Relaxed crystal structures

Mo3Ge2N2 (P-6m2), relaxed in r2SCAN:
{"group": "P-6m2", "cell": {"a": 2.939, "c": 11.852}, "sites": [["Mo", "1a", 0, 0, 0], ["N", "2h", "1/3", "2/3", 0.1148], ["Mo", "2g", 0, 0, 0.2356], ["Ge", "2i", "2/3", "1/3", 0.3983]]}

Mo3Ga2N2 (P-6m2), relaxed in r2SCAN:
{"group": "P-6m2", "cell": {"a": 2.865, "c": 12.4}, "sites": [["Mo", "1a", 0, 0, 0], ["N", "2h", "1/3", "2/3", 0.1127], ["Mo", "2g", 0, 0, 0.2272], ["Ga", "2i", "2/3", "1/3", 0.4009]]}

Ga3Mo6N4 (P-6m2), relaxed in r2SCAN:
{"group": "P-6m2", "cell": {"a": 2.858, "c": 22.444}, "sites": [["Ga", "1e", "2/3", "1/3", 0], ["Mo", "2g", 0, 0, 0.0977], ["N", "2h", "1/3", "2/3", 0.1612], ["Mo", "2g", 0, 0, 0.2233], ["N", "2h", "1/3", "2/3", 0.2856], ["Mo", "2g", 0, 0, 0.3491], ["Ga", "2i", "2/3", "1/3", 0.4452]]}

Mo3Ge2N2 (P-6m2), relaxed in r2SCAN:
{"group": "P-6m2", "cell": {"a": 2.962, "c": 11.709}, "sites": [["Mo", "1a", 0, 0, 0], ["N", "2h", "1/3", "2/3", 0.1161], ["Mo", "2g", 0, 0, 0.2383], ["Ge", "2h", "1/3", "2/3", 0.3969]]}

Ge3Mo4N3 (P63/mcm), relaxed in r2SCAN:
{"group": "P6_3/mcm", "cell": {"a": 5.342, "c": 21.509}, "sites": [["Mo", "4d", "1/3", "2/3", 0], ["N", "12k", 0.3346, 0, 0.0549], ["Mo", "12k", 0.6677, 0, 0.1089], ["Ge", "12k", 0.3353, 0, 0.1945]]}

Mo3Ge2N2 (Pbcm), relaxed in r2SCAN:
{"group": "Pbcm", "cell": {"a": 6.075, "b": 5.268, "c": 22.695}, "sites": [["Mo", "4c", 0.1389, 0.25, 0], ["Mo", "4c", 0.6997, 0.25, 0], ["Mo", "8e", 0.1362, 0.5942, 0.1178], ["Mo", "8e", 0.3738, 0.1006, 0.1148], ["Ge", "8e", 0.124, 0.5683, 0.6971], ["Ge", "8e", 0.3839, 0.0728, 0.6974], ["N", "8e", 0.1197, 0.5653, 0.5628], ["N", "8e", 0.3777, 0.0617, 0.5554]]}

Ge3Mo4N3 (P63/mcm), relaxed in r2SCAN:
{"group": "P6_3/mcm", "cell": {"a": 5.114, "c": 23.207}, "sites": [["Mo", "4d", "1/3", "2/3", 0], ["N", "12k", 0.3404, 0, 0.0598], ["Mo", "4e", 0, 0, 0.1096], ["Mo", "8h", "1/3", "2/3", 0.1178], ["Ge", "12k", 0.3242, 0, 0.1982]]}

Mo3Au2N2 (P63/mmc), relaxed in r2SCAN:
{"group": "P6_3/mmc", "cell": {"a": 2.857, "c": 25.628}, "sites": [["Mo", "2b", 0, 0, 0.25], ["N", "4f", "1/3", "2/3", 0.1954], ["Mo", "4e", 0, 0, 0.1404], ["Au", "4f", "2/3", "1/3", 0.0481]]}

Mo3Au2N2 (P63/mmc), relaxed in r2SCAN:
{"group": "P6_3/mmc", "cell": {"a": 2.876, "c": 25.306}, "sites": [["Mo", "2b", 0, 0, 0.25], ["N", "4f", "1/3", "2/3", 0.1943], ["Mo", "4e", 0, 0, 0.14], ["Au", "4f", "1/3", "2/3", 0.0486]]}

Mo3Au2N2 (P-3m1), relaxed in r2SCAN:
{"group": "P-3m1", "cell": {"a": 2.874, "c": 12.628}, "sites": [["Mo", "1a", 0, 0, 0], ["Mo", "2c", 0, 0, 0.2205], ["Au", "2d", "1/3", "2/3", 0.403], ["N", "2d", "1/3", "2/3", 0.1147]]}

Mo3Au2N2 (P-3m1), relaxed in r2SCAN:
{"group": "P-3m1", "cell": {"a": 2.857, "c": 12.806}, "sites": [["Mo", "1a", 0, 0, 0], ["Mo", "2c", 0, 0, 0.2184], ["Au", "2d", "2/3", "1/3", 0.4039], ["N", "2d", "1/3", "2/3", 0.1123]]}
